Relaxed point defects in SnGe2O6 (C2/c)

Each is one defect in a periodic cell, named by the atoms that it adds and removes. Nearby atoms may have rearranged, and its site needn't be the most stable one. Unless it was free, the lattice is the bulk crystal's, which may come from another functional.

Sn in place of one O atom (Ge16O47Sn9, charge +4), loosely relaxed in r2SCAN:
72
Lattice="-9.9923 0 0.1738 -1.7813 9.0602 5.3143 1.7813 9.0602 -5.3143" pbc="T T T"
O -4.605 8.916 -4.906
O -7.429 8.346 -4.41
Ge -1.689 8.214 -3.964
Sn 1.316 9.992 -3.964
O -6.881 10.918 -4.04
Ge -5.762 8.227 -3.785
O -0.278 11.099 -3.579
O 0.003 8.41 -3.349
O -2.717 8.636 -2.602
O -0.446 4.68 -2.498
O -5.485 8.758 -2.169
O -3.221 14.238 -1.886
O -3.23 5.227 -1.843
O -8.185 9.71 -1.778
O -2.912 11.507 -1.796
Ge -7.598 5.341 -1.371
O -7.961 7.019 -1.429
Ge -2.571 9.859 -1.357
Ge -1.533 5.232 -1.26
Sn -4.494 12.649 -1.338
Ge -1.529 14.376 -1.258
Sn -4.62 3.681 -1.188
Sn -9.534 8.215 -1.186
Ge -6.482 9.837 -1.171
O -6.087 11.519 -1.14
O -1.218 16.051 -0.921
O -0.893 9.634 -0.678
O -6.42 2.493 -0.578
O -5.941 5.175 -0.642
O -0.764 6.727 -0.646
O -5.793 14.248 -0.592
Ge -7.464 14.828 -0.433
O -8.519 13.465 -0.19
O -8.545 4.472 -0.102
O -3.737 0.193 -0.023
O -3.669 9.452 -0.05
O -1.285 13.316 0.115
O -1.36 4.341 0.255
O -6.316 9.116 0.41
Ge -7.671 3.133 0.686
O -4.054 12.838 0.736
O -4.171 3.953 0.8
O -3.915 6.705 0.971
O -9.12 8.332 0.977
O -3.771 15.576 1.11
O -8.808 10.973 1.247
Ge -3.536 8.371 1.313
Sn -0.49 9.939 1.346
O -7.111 15.525 1.27
Ge -2.524 3.68 1.446
Sn -5.469 5.588 1.427
Ge -8.433 12.654 1.374
Ge -2.361 12.746 1.37
Sn -5.274 14.355 1.429
Sn -9.824 5.952 1.479
Ge -7.381 8.432 1.581
O -2.026 11.09 1.745
O -7.104 6.706 1.768
O -6.735 3.96 1.943
O -1.807 8.358 1.938
O -6.777 12.92 2.092
O -9.53 13.414 2.52
O -4.583 8.891 2.62
O -2.211 4.795 2.769
O -7.246 9.404 3.051
O -10.086 9.686 3.594
O -9.872 6.997 3.832
O -4.845 11.572 3.85
Sn -1.507 8.206 4.006
Ge -4.453 9.882 4.051
Ge -8.434 9.803 4.253
O -2.738 9.768 4.649

Sn in place of one O atom (Ge16O47Sn9, charge +6), loosely relaxed in r2SCAN:
72
Lattice="-9.9923 0 0.1738 -1.7813 9.0602 5.3143 1.7813 9.0602 -5.3143" pbc="T T T"
O -4.693 9.175 -5.05
O -7.428 8.625 -4.438
Ge -1.673 8.214 -4.133
Ge -5.77 8.195 -3.97
Sn 1.141 9.922 -3.963
Sn -3.847 10.732 -3.936
O -5.279 6.629 -3.469
O -0.08 8.421 -3.358
O -0.086 11.326 -3.436
O -2.765 9.127 -2.975
O -5.485 9.504 -2.696
O -0.46 4.855 -2.538
O -3.28 11.339 -2.008
O -3.246 5.279 -1.889
O -3.317 14.183 -1.892
O -8.187 9.677 -1.826
Ge -7.555 5.34 -1.371
O -7.92 7.036 -1.416
Sn -4.45 3.709 -1.275
Ge -1.553 5.444 -1.295
Sn 0.442 8.142 -1.344
Ge -2.531 9.81 -1.314
Ge -6.485 9.812 -1.206
Sn -4.651 12.716 -1.159
Ge -1.654 14.415 -1.16
O -1.263 7.159 -1.096
Ge -7.768 14.252 -1.046
O -6.14 11.47 -0.855
O -8.195 15.931 -0.797
O -1.372 16.089 -0.754
O -0.869 9.815 -0.7
O -5.882 2.284 -0.644
O -5.901 5.064 -0.616
O -6.015 14.206 -0.591
O -8.649 4.546 -0.191
O -3.703 9.269 -0.159
O -8.642 12.993 -0.189
O -3.682 0.448 -0.014
O -1.491 13.158 0.037
O -1.381 4.477 0.147
O -6.33 8.761 0.22
O -4.152 12.954 0.81
O -4.11 3.7 0.882
O -3.911 6.604 0.929
O -9.179 8.401 0.859
O -3.946 15.667 0.897
Ge -3.553 8.272 1.294
Sn -5.342 5.379 1.388
Ge -7.49 8.182 1.402
Sn -0.576 9.897 1.4
Sn -5.488 14.516 1.408
Ge -2.323 3.899 1.48
Ge -8.264 4.808 1.467
Ge -8.432 12.613 1.499
Ge -2.459 12.781 1.466
O -7.21 6.357 1.578
O -2.109 11.092 1.747
O -6.812 3.762 1.944
O -1.875 8.33 1.963
O -8.773 10.916 1.978
O -6.775 12.937 2.07
O -9.554 13.581 2.429
O -9.584 4.674 2.567
O -4.622 8.822 2.574
O -2.302 4.999 2.838
O -7.298 8.785 3.035
O -10.131 9.536 3.583
O -4.712 11.607 3.595
Ge -8.406 9.897 3.816
Ge -4.403 9.935 3.908
Sn -1.546 8.086 4.025
O -2.754 9.751 4.625

Sn in place of one O atom (Ge16O47Sn9, charge -2), loosely relaxed in r2SCAN:
72
Lattice="-9.9923 0 0.1738 -1.7813 9.0602 5.3143 1.7813 9.0602 -5.3143" pbc="T T T"
O -7.291 8.221 -4.572
Ge -1.568 8.242 -3.962
Ge -5.618 8.255 -3.942
Sn -8.563 10.021 -3.934
O -0.662 10.934 -3.8
O -5.199 6.595 -3.563
O 0.072 8.361 -3.285
O -2.742 8.958 -2.86
O -5.488 9.116 -2.398
O -0.555 13.447 -2.409
O -0.451 4.494 -2.316
O -3.196 5.207 -1.866
O -3.233 14.263 -1.839
Ge -7.288 14.606 -1.807
O -2.958 11.556 -1.552
Sn -8.673 11.973 -1.463
O -7.974 6.952 -1.392
Ge -2.555 9.87 -1.383
O -3.017 2.521 -1.264
Sn -4.574 3.773 -1.262
O -8.141 9.629 -1.349
Ge -1.546 14.429 -1.316
Ge -7.607 5.269 -1.162
Ge -1.528 5.291 -1.179
Sn -4.583 12.682 -1.246
O -6.223 2.768 -1.126
Sn -9.517 8.117 -1.099
Ge -6.393 9.62 -0.996
O -1.113 6.96 -0.929
O -0.865 9.719 -0.759
O -6.101 11.376 -0.84
O -5.894 5.362 -0.601
O -5.767 14.276 -0.647
O -3.697 9.15 -0.252
O -8.427 13.81 -0.198
O -8.605 4.561 0.065
O -6.233 17.888 0.181
O -1.451 4.431 0.348
O -1.319 13.719 0.276
O -7.887 1.727 0.494
O -6.253 8.681 0.477
O -4.27 4.016 0.776
O -4.091 12.938 0.807
O -8.985 11.423 0.851
O -9.108 8.489 0.964
O -3.968 6.68 1.231
Ge -8.417 3.257 1.347
Ge -2.65 3.571 1.329
Ge -3.524 8.362 1.317
Sn -5.397 14.552 1.348
O -3.715 15.589 1.281
Sn -10.397 10.054 1.45
O -2.014 11.19 1.415
Ge -2.396 12.883 1.389
Ge -8.411 13.044 1.382
Sn -5.59 5.538 1.472
Ge -7.471 8.394 1.762
O -1.803 8.492 1.826
O -6.72 13.003 1.995
O -6.743 3.909 2.064
O -7.119 6.701 2.092
O -4.565 9.296 2.375
O -9.56 13.564 2.576
O -7.432 9.6 3.007
O -10.084 9.872 3.434
O -9.581 7.234 3.734
O -2.87 7.031 4.002
Sn -11.267 8.212 4.033
Ge -4.361 9.892 4.007
O -2.64 9.712 4.434
Ge -8.566 10.174 4.428
O -5.302 8.821 5.025

Sn in place of one O atom (Ge16O47Sn9, charge -4), loosely relaxed in r2SCAN:
72
Lattice="-9.9923 0 0.1738 -1.7813 9.0602 5.3143 1.7813 9.0602 -5.3143" pbc="T T T"
O -4.471 8.889 -5.059
O -7.322 8.242 -4.536
Sn 1.349 9.977 -4.124
Ge -5.648 8.261 -3.905
Ge -1.69 8.369 -3.922
O -5.203 6.603 -3.573
O -0.04 8.365 -3.203
O -2.817 9.129 -2.795
O -0.409 4.593 -2.29
O -5.593 9.087 -2.336
O -1.699 11.691 -2.143
O -3.148 14.201 -1.867
O -3.201 5.181 -1.797
Ge -7.212 14.596 -1.769
Sn -8.575 11.925 -1.494
Ge -2.543 10.243 -1.43
Ge -1.442 14.327 -1.383
O -8.037 6.936 -1.319
O -8.276 9.556 -1.303
Sn -4.577 3.749 -1.231
Sn 0.344 8.037 -1.203
Sn -4.512 12.463 -1.228
O -1.044 16.003 -1.185
O -6.281 2.781 -1.135
Ge -7.631 5.252 -1.134
Ge -1.552 5.121 -1.035
Ge -6.539 9.599 -0.963
O -6.413 11.377 -0.834
O -0.953 9.602 -0.657
O -5.922 5.344 -0.575
O -1.08 6.757 -0.644
O -5.709 14.18 -0.626
O -3.655 9.427 -0.203
O -8.41 13.741 -0.203
O -8.654 4.52 0.062
O -1.283 13.62 0.234
O -1.558 3.948 0.261
O -7.952 1.729 0.517
O -6.27 8.736 0.533
O -2.627 1.611 0.848
O -4.275 3.954 0.791
O -8.992 11.376 0.901
O -4.059 12.989 0.928
O -9.117 8.44 1.034
O -4.016 6.763 1.075
Ge -3.555 8.447 1.283
Sn -0.433 10.013 1.291
Ge -8.427 3.271 1.392
Ge -2.364 12.921 1.445
Ge -8.43 13.003 1.392
Sn -5.388 14.531 1.376
Ge -2.777 3.285 1.539
Sn -5.537 5.525 1.503
O -1.989 11.222 1.463
O -3.82 15.703 1.467
Ge -7.474 8.378 1.816
O -1.825 8.476 1.852
O -6.755 3.926 2.045
O -6.759 13.034 2.027
O -7.084 6.694 2.128
O -4.546 9.132 2.536
O -2.184 4.679 2.622
O -9.564 13.626 2.559
O -7.473 9.579 3.065
O -10.118 9.84 3.46
O -4.966 11.491 3.639
O -9.561 7.211 3.862
Sn -1.307 8.16 3.867
Ge -4.421 9.915 4.161
O -2.646 9.665 4.451
Ge -8.618 10.186 4.452
O -5.337 8.63 4.975

Sn in place of one O atom (Ge16O47Sn9, charge +3, atomic moments summing to 0.9 μB), loosely relaxed in r2SCAN:
72
Lattice="-9.9923 0 0.1738 -1.7813 9.0602 5.3143 1.7813 9.0602 -5.3143" pbc="T T T"
O -4.476 8.849 -5.074
O -7.237 8.479 -4.424
Ge -1.621 8.233 -4.057
Ge -5.54 8.225 -3.823
Sn -8.59 9.977 -3.827
O -5.221 6.521 -3.644
O -0.118 11.276 -3.459
O 0.041 8.498 -3.377
O -2.776 8.742 -2.83
O -0.359 4.679 -2.501
O -5.412 9.246 -2.409
O -0.497 13.616 -2.421
O -3.174 5.193 -1.931
O -3.26 14.173 -1.864
O -8.244 9.794 -1.706
O -7.906 7.038 -1.552
O -2.926 11.407 -1.585
Ge -7.389 14.306 -1.581
Ge -2.645 9.692 -1.379
O -2.829 2.618 -1.278
Sn -4.539 3.672 -1.28
Ge -1.484 5.347 -1.322
Ge -7.55 5.355 -1.263
Sn -4.517 12.576 -1.261
Ge -1.623 14.49 -1.3
Sn -9.51 8.115 -1.184
Sn 0.086 11.805 -1.224
O -1.143 7.039 -1.089
Ge -6.485 9.801 -1.144
O -6.149 2.535 -1.005
O -6.12 11.475 -0.85
O -1.148 16.095 -0.91
O -0.891 9.745 -0.749
O -5.821 14.17 -0.684
O -5.859 5.229 -0.64
O -8.461 13.351 -0.369
O -3.65 8.979 -0.157
O -8.646 4.765 -0.016
O -1.29 13.277 0.014
O -6.33 8.743 0.235
O -1.295 4.592 0.272
O -4.174 3.904 0.777
O -4.041 12.925 0.763
O -9.117 8.442 0.865
O -9.113 11.279 0.951
O -3.716 15.607 0.955
Ge -2.482 3.79 1.251
Sn -5.347 14.516 1.319
O -9 2.317 1.42
Sn -5.528 5.442 1.423
O -3.863 6.542 1.436
Ge -3.48 8.244 1.411
Ge -2.367 12.756 1.383
Ge -8.336 12.851 1.379
Ge -7.426 8.257 1.51
Ge -8.562 4 1.579
Sn -10.464 9.858 1.597
O -2.019 11.074 1.629
O -7.116 6.577 1.851
O -6.794 3.884 2.033
O -1.775 8.354 2.013
O -6.669 12.893 1.97
O -4.523 9.148 2.489
O -9.454 13.583 2.494
O -7.251 9.393 2.819
O -9.956 9.663 3.577
O -9.76 6.878 3.857
Ge -4.277 9.958 4.008
Sn -11.272 8.11 4.216
Ge -8.249 9.889 4.175
O -2.591 9.732 4.622
O -5.377 9.304 5.207

Sn in place of one O atom (Ge16O47Sn9, charge +5, atomic moments summing to 0.9 μB), loosely relaxed in r2SCAN:
72
Lattice="-9.9923 0 0.1738 -1.7813 9.0602 5.3143 1.7813 9.0602 -5.3143" pbc="T T T"
O -4.702 9.122 -5.062
O -7.421 8.622 -4.431
Ge -1.675 8.2 -4.063
Sn -3.733 10.717 -3.977
Ge -5.762 8.192 -3.936
Sn 1.151 9.923 -3.946
O -5.317 6.582 -3.524
O -0.094 11.338 -3.494
O -0.053 8.405 -3.357
O -2.748 9.061 -2.88
O -5.486 9.391 -2.611
O -0.456 4.825 -2.535
O -3.253 5.269 -1.911
O -3.205 11.38 -1.864
O -3.304 14.208 -1.882
O -8.208 9.683 -1.805
Ge -7.556 5.319 -1.375
O -7.937 7.014 -1.437
Sn -4.474 3.702 -1.305
Ge -1.562 5.434 -1.316
Sn 0.434 8.131 -1.339
Ge -2.549 9.824 -1.254
Ge -6.496 9.806 -1.193
Sn -4.643 12.705 -1.179
Ge -1.644 14.429 -1.175
O -1.271 7.149 -1.143
Ge -7.769 14.264 -1.064
O -6.158 11.474 -0.885
O -8.191 15.945 -0.865
O -5.891 2.278 -0.812
O -1.363 16.106 -0.777
O -0.866 9.788 -0.685
O -5.902 5.074 -0.63
O -6.015 14.208 -0.613
O -8.637 4.531 -0.184
O -8.653 13.021 -0.204
O -3.729 9.253 -0.122
O -3.683 0.425 0.035
O -1.45 13.22 0.065
O -1.331 4.547 0.165
O -6.354 8.782 0.245
O -4.063 3.799 0.828
O -4.154 12.958 0.798
O -9.213 8.346 0.87
O -3.944 15.662 0.909
O -3.933 6.625 0.977
Ge -3.574 8.288 1.339
Sn -5.355 5.378 1.393
Ge -7.519 8.185 1.401
Sn -0.577 9.901 1.388
Ge -2.461 12.787 1.44
Sn -5.496 14.508 1.383
Ge -2.309 3.932 1.454
Ge -8.275 4.843 1.474
O -7.219 6.385 1.545
Ge -8.431 12.589 1.47
O -2.125 11.092 1.694
O -8.775 10.879 1.851
O -6.827 3.873 1.997
O -1.886 8.347 1.977
O -6.767 12.917 2.029
O -9.545 13.527 2.442
O -9.611 4.691 2.551
O -4.643 8.856 2.611
O -2.278 4.989 2.845
O -7.319 8.738 3.04
O -10.142 9.569 3.573
O -4.687 11.621 3.667
Ge -8.408 9.849 3.837
Sn -1.536 8.103 4.031
Ge -4.41 9.941 3.96
O -2.749 9.76 4.644

Sn in place of one O atom (Ge16O47Sn9, charge -1, atomic moments summing to 0.9 μB), loosely relaxed in r2SCAN:
72
Lattice="-9.9923 0 0.1738 -1.7813 9.0602 5.3143 1.7813 9.0602 -5.3143" pbc="T T T"
O -7.316 8.276 -4.505
Ge -1.556 8.282 -4.002
Ge -5.611 8.23 -3.923
Sn -8.478 10.064 -3.93
O -0.423 11.062 -3.821
O -5.24 6.554 -3.577
O 0.104 8.463 -3.356
O -2.695 9.074 -2.92
O -5.417 9.099 -2.396
O -0.561 13.502 -2.409
O -0.453 4.549 -2.333
O -3.223 5.24 -1.884
O -3.267 14.25 -1.835
Ge -7.36 14.485 -1.732
O -8.097 9.59 -1.57
O -2.944 11.559 -1.493
O -8.006 6.915 -1.387
Ge -2.547 9.867 -1.376
Sn -4.562 3.76 -1.253
Sn -8.938 11.956 -1.336
Ge -1.587 14.442 -1.301
O -2.939 2.589 -1.235
Ge -1.549 5.379 -1.241
Sn -9.507 8.143 -1.157
Sn -4.586 12.662 -1.228
O -6.18 2.703 -1.064
Ge -7.625 5.243 -1.144
O -1.164 7.068 -1.076
Ge -6.377 9.634 -1.041
O -6.097 11.371 -0.855
O -0.839 9.767 -0.766
O -5.907 5.321 -0.59
O -5.801 14.242 -0.641
O -3.663 9.091 -0.265
O -8.474 13.773 -0.148
O -8.62 4.511 0.071
O -1.317 13.647 0.246
O -6.242 17.819 0.168
O -1.445 4.645 0.348
O -6.27 8.706 0.437
O -7.916 1.663 0.477
O -4.248 3.995 0.792
O -4.09 12.959 0.819
O -9.099 8.503 0.9
O -9.001 11.388 0.906
O -3.728 15.637 1.247
Ge -8.392 3.211 1.316
Ge -2.578 3.679 1.281
O -3.993 6.679 1.287
Ge -3.529 8.354 1.328
Sn -5.397 14.561 1.344
Ge -2.395 12.866 1.401
Ge -8.399 13.004 1.434
Sn -5.604 5.512 1.474
Sn -10.423 10.007 1.476
O -2.016 11.174 1.493
Ge -7.472 8.367 1.719
O -1.807 8.453 1.853
O -7.144 6.671 2.035
O -6.709 12.973 2.01
O -6.767 3.862 2.071
O -4.518 9.36 2.371
O -9.567 13.511 2.61
O -7.431 9.554 2.983
O -10.066 9.784 3.446
O -9.651 7.117 3.783
Ge -4.313 9.949 4.005
O -2.928 7.051 4.087
Sn -11.286 8.172 4.069
Ge -8.536 10.107 4.41
O -2.604 9.732 4.496
O -5.314 8.935 5.018

Sn in place of one O atom (Ge16O47Sn9, charge -3, atomic moments summing to 0.9 μB), loosely relaxed in r2SCAN:
72
Lattice="-9.9923 0 0.1738 -1.7813 9.0602 5.3143 1.7813 9.0602 -5.3143" pbc="T T T"
O -7.364 8.249 -4.507
Sn -8.564 10.053 -3.972
Ge -5.681 8.181 -3.895
Ge -1.682 8.413 -3.924
O -5.276 6.505 -3.594
O -0.008 8.436 -3.261
O -2.777 9.256 -2.834
O -0.423 4.678 -2.302
O -5.548 9.017 -2.343
O -1.642 11.8 -2.091
O -3.196 14.197 -1.864
O -3.231 5.209 -1.822
Ge -7.327 14.406 -1.69
O -8.06 6.909 -1.37
O -8.237 9.529 -1.421
Ge -2.52 10.331 -1.439
Sn 0.351 8.06 -1.255
Sn -8.832 11.793 -1.308
Ge -1.502 14.358 -1.34
Sn -4.547 3.726 -1.208
Sn -4.528 12.444 -1.222
O -6.198 2.684 -1.053
Ge -7.642 5.242 -1.135
Ge -1.581 5.223 -1.069
O -1.158 16.053 -1.121
Ge -6.503 9.6 -1.006
O -6.414 11.372 -0.898
O -1.167 6.893 -0.762
O -0.907 9.685 -0.674
O -5.931 5.292 -0.581
O -5.759 14.128 -0.623
O -3.613 9.446 -0.22
O -8.445 13.675 -0.16
O -8.667 4.509 0.058
O -6.294 17.833 0.239
O -1.532 4.176 0.313
O -1.286 13.615 0.252
O -7.978 1.68 0.478
O -6.27 8.749 0.501
O -4.247 3.959 0.815
O -8.991 11.336 0.92
O -4.046 13.004 0.919
O -2.347 1.779 0.972
O -9.114 8.441 0.974
O -4.041 6.76 1.059
Ge -3.557 8.436 1.238
Ge -8.403 3.244 1.334
Sn -0.465 9.962 1.318
Ge -8.4 12.96 1.448
Sn -5.392 14.521 1.372
O -3.872 15.768 1.4
Sn -5.549 5.503 1.49
Ge -2.358 12.922 1.474
Ge -2.695 3.433 1.573
O -1.969 11.228 1.56
Ge -7.476 8.341 1.766
O -1.839 8.441 1.853
O -6.772 3.867 2.036
O -7.112 6.65 2.046
O -6.73 12.96 2.045
O -4.526 9.155 2.5
O -9.57 13.504 2.609
O -2.161 4.799 2.695
O -7.462 9.513 3.042
O -10.087 9.723 3.464
O -4.829 11.566 3.707
O -9.661 7.037 3.846
Sn -1.336 8.092 3.874
Ge -4.343 9.94 4.086
Ge -8.582 10.099 4.444
O -2.597 9.684 4.467
O -5.373 8.859 5.017
